Relaxed surfaces of InNi2Rh (F-43m)

Miller indices refer to the conventional cell with roughly a = 6.0 Å. A slab's termination, or an adsorbate's site, needn't be the most stable one. Unless it was free, the lattice is the bulk crystal's, which may come from another functional.

A (110) slab (20 In, 40 Ni and 20 Rh atoms, net moment 32 μB), relaxed in r2SCAN with the first 16 atoms held:
80
Lattice="7.3922 0 0 -2.4641 13.9398 0 0 0 22.8758" pbc="T T F"
Rh 4.928 0.885 11.438
Ni 2.464 1.736 11.438
Ni 0 2.607 11.438
In 4.928 3.502 11.438
Rh 2.464 4.34 11.438
Ni 0 5.237 11.438
Ni 4.928 6.106 11.438
In 2.464 6.952 11.438
Rh 0 7.855 11.438
Ni 4.928 8.706 11.438
Ni 2.464 9.577 11.438
In 0 10.472 11.438
Rh 4.928 11.309 11.438
Ni 2.464 12.207 11.438
Ni 0 13.076 11.438
In 4.928 13.922 11.438
In 5.271 3 6.825
In 2.812 6.487 6.818
In 0.342 9.97 6.825
In -2.116 13.457 6.818
Rh 5.225 0.345 7.26
Ni 2.789 1.285 7.31
Ni 0.328 2.142 7.32
Rh 2.761 3.838 7.259
Ni 0.322 4.766 7.304
Ni 5.266 5.634 7.323
Rh 0.296 7.315 7.26
Ni 5.253 8.255 7.31
Ni 2.792 9.112 7.32
Rh 5.225 10.807 7.259
Ni 2.786 11.736 7.304
Ni 0.338 12.604 7.323
Rh 1.324 0.5 9.183
Ni 3.972 2.393 9.231
Rh 6.256 3.984 9.183
Ni 1.508 5.87 9.217
Rh 3.788 7.47 9.183
Ni -0.956 9.363 9.231
Rh 1.328 10.954 9.183
Ni 3.972 12.839 9.217
Ni 6.303 1.443 9.269
Ni 3.841 4.937 9.27
Ni 1.374 8.413 9.269
Ni -1.087 11.907 9.27
In 1.405 3.185 9.377
In -1.056 6.674 9.385
In 3.869 10.155 9.377
In 1.408 13.644 9.385
In 1.405 3.185 13.499
In -1.056 6.674 13.491
In 3.869 10.155 13.499
In 1.408 13.644 13.491
Ni 6.303 1.443 13.606
Ni 3.972 2.393 13.644
Ni 3.841 4.937 13.606
Ni 1.374 8.413 13.606
Ni -0.956 9.363 13.644
Ni -1.087 11.907 13.606
Rh 1.324 0.5 13.693
Rh 6.256 3.984 13.693
Ni 1.508 5.87 13.659
Rh 3.788 7.47 13.693
Rh 1.328 10.954 13.693
Ni 3.972 12.839 13.659
Rh 5.225 0.345 15.616
Ni 2.789 1.285 15.565
Ni 0.328 2.142 15.556
Rh 2.761 3.838 15.617
Ni 0.322 4.766 15.571
Ni 5.266 5.634 15.553
Rh 0.296 7.315 15.616
Ni 5.253 8.255 15.565
Ni 2.792 9.112 15.556
Rh 5.225 10.807 15.617
Ni 2.786 11.736 15.571
Ni 0.338 12.604 15.553
In 5.271 3 16.051
In 2.812 6.487 16.058
In 0.342 9.97 16.051
In -2.116 13.457 16.058

A (111) slab (4 In, 8 Ni and 4 Rh atoms, net moment 5.5 μB), relaxed in r2SCAN with the first 6 atoms held:
16
Lattice="4.2679 0 0 -2.134 3.6961 0 0 0 27.3855" pbc="T T F"
Rh 0 2.464 11.523
Ni 0 0 12.374
Ni 2.134 1.232 13.246
In 0 2.464 14.14
Rh 0 0 14.978
Ni 2.134 1.232 15.875
In 0 0 7.131
Rh 2.134 1.232 8.137
Ni 0 2.464 8.813
Ni 0 0 9.763
In 2.134 1.232 10.681
Ni 0 2.464 16.653
In 0 0 17.555
Rh 2.134 1.232 18.858
Ni 0 2.464 19.178
Ni 0 0 20

A (331) slab (16 In, 32 Ni and 16 Rh atoms, net moment 23.7 μB), relaxed in r2SCAN with the first 24 atoms held:
64
Lattice="4.2679 0 0 0 18.6041 0 0 0 25.087" pbc="T T F"
Rh 0 5.885 10.645
Rh 2.134 15.187 10.645
In 2.134 4.393 10.97
In 0 13.695 10.97
Ni 0 2.944 11.334
Ni 2.134 12.246 11.334
Ni 2.134 1.476 11.681
Ni 0 10.778 11.681
Rh 2.134 9.29 12.01
Rh 0 18.592 12.01
In 0 7.846 12.378
In 2.134 17.148 12.378
Ni 2.134 6.36 12.709
Ni 0 15.662 12.709
Ni 0 4.891 13.055
Ni 2.134 14.193 13.055
Rh 2.134 3.438 13.415
Rh 0 12.74 13.415
In 0 1.945 13.74
In 2.134 11.247 13.74
Ni 2.134 0.496 14.103
Ni 0 9.798 14.103
Ni 2.134 8.331 14.45
Ni 0 17.633 14.45
Ni 0 1.973 7.437
Ni 2.134 11.275 7.437
Ni 2.134 0.47 7.837
Ni 0 9.772 7.837
In 0 6.699 7.916
In 2.134 16.001 7.916
Rh 2.134 8.343 8.053
Rh 0 17.645 8.053
Ni 2.134 5.443 8.674
Ni 0 14.745 8.674
Rh 2.134 2.735 8.797
Rh 0 12.037 8.797
Ni 0 4.029 8.858
Ni 2.134 13.331 8.858
In 0 1.085 9.701
In 2.134 10.387 9.701
Ni 0 8.588 9.891
Ni 2.134 17.89 9.891
Ni 2.134 7.316 10.302
Ni 0 16.618 10.302
Rh 0 7.024 14.898
Rh 2.134 16.326 14.898
In 2.134 5.434 15.03
In 0 14.736 15.03
Ni 0 3.908 15.437
Ni 2.134 13.21 15.437
Ni 2.134 2.426 15.935
Ni 0 11.728 15.935
Rh 0 0.946 16.128
Rh 2.134 10.248 16.128
Ni 2.134 7.373 16.696
Ni 0 16.675 16.696
In 0 8.895 16.892
In 2.134 18.197 16.892
Ni 0 5.877 17.081
Ni 2.134 15.179 17.081
Rh 2.134 4.542 17.405
Rh 0 13.844 17.405
In 0 2.974 17.87
In 2.134 12.276 17.87

A (311) slab (24 In, 48 Ni and 24 Rh atoms, net moment 36 μB), relaxed in r2SCAN with the first 36 atoms held:
96
Lattice="8.5358 0 0 0 14.1559 0 0 0 25.2591" pbc="T T F"
Rh 2.134 0.657 10.81
Rh 6.402 0.657 10.81
Rh 0 7.735 10.81
Rh 4.268 7.735 10.81
Ni 0 5.157 11.265
Ni 4.268 5.157 11.265
Ni 2.134 12.235 11.265
Ni 6.402 12.235 11.265
Ni 0 2.567 11.723
Ni 4.268 2.567 11.723
Ni 2.134 9.645 11.723
Ni 6.402 9.645 11.723
In 2.134 7.06 12.18
In 6.402 7.06 12.18
In 0 14.138 12.18
In 4.268 14.138 12.18
Rh 2.134 4.488 12.635
Rh 6.402 4.488 12.635
Rh 0 11.566 12.635
Rh 4.268 11.566 12.635
Ni 2.134 1.924 13.088
Ni 6.402 1.924 13.088
Ni 0 9.002 13.088
Ni 4.268 9.002 13.088
Ni 0 6.442 13.54
Ni 4.268 6.442 13.54
Ni 2.134 13.52 13.54
Ni 6.402 13.52 13.54
In 0 3.877 13.994
In 4.268 3.877 13.994
In 2.134 10.955 13.994
In 6.402 10.955 13.994
Rh 0 1.3 14.449
Rh 4.268 1.3 14.449
Rh 2.134 8.378 14.449
Rh 6.402 8.378 14.449
Rh 8.478 0.089 7.647
Rh 2.185 7.167 7.651
Ni 2.233 4.653 7.94
Ni 8.439 11.728 7.944
Ni 6.446 4.327 7.989
Ni 4.227 11.404 7.993
Ni 1.994 2.001 8.241
In 8.215 6.481 8.192
In 2.448 13.561 8.193
Ni 6.507 1.754 8.322
Ni 4.146 8.834 8.314
Ni 0.146 9.071 8.253
In 4.504 6.175 8.464
In 6.163 13.246 8.461
Rh 4.276 3.43 8.593
Rh 6.397 10.5 8.58
Rh 0.07 3.892 8.944
Rh 2.067 10.97 8.95
Ni 4.248 1.124 9.353
Ni 6.42 8.204 9.353
Ni 0.049 1.429 9.596
Ni 2.09 8.508 9.6
Ni 1.889 5.971 9.865
Ni 0.248 13.055 9.864
Ni 6.511 5.805 10.01
Ni 4.152 12.878 10.013
In 2.254 3.324 10.361
In 6.344 3.255 10.371
In 4.332 10.33 10.369
In 8.413 10.405 10.36
Ni 2.156 5.761 14.908
Ni 6.387 5.769 14.884
Ni 0.014 12.849 14.881
Ni 4.244 12.836 14.907
Ni 6.394 3.225 15.238
Ni 0.003 10.299 15.234
Ni 2.144 3.198 15.386
Ni 4.263 10.276 15.39
In 2.124 0.546 15.737
In 4.275 7.628 15.737
In 6.424 0.844 16.127
In 8.517 7.922 16.138
Rh 4.269 5.052 16.345
Rh 0.012 5.255 16.253
Rh 2.134 12.126 16.349
Rh 6.393 12.334 16.251
Ni 4.247 2.524 16.682
Ni 0.027 2.614 16.659
Ni 2.147 9.596 16.684
Ni 6.375 9.691 16.661
Ni 6.34 6.894 16.958
Ni 2.19 6.974 16.954
Ni 0.061 13.968 16.961
Ni 4.214 14.057 16.95
In 6.473 4.298 17.579
In 8.465 11.371 17.577
Rh 2.129 1.951 17.835
In 2.076 4.526 17.772
Rh 4.27 9.034 17.836
In 4.327 11.608 17.773
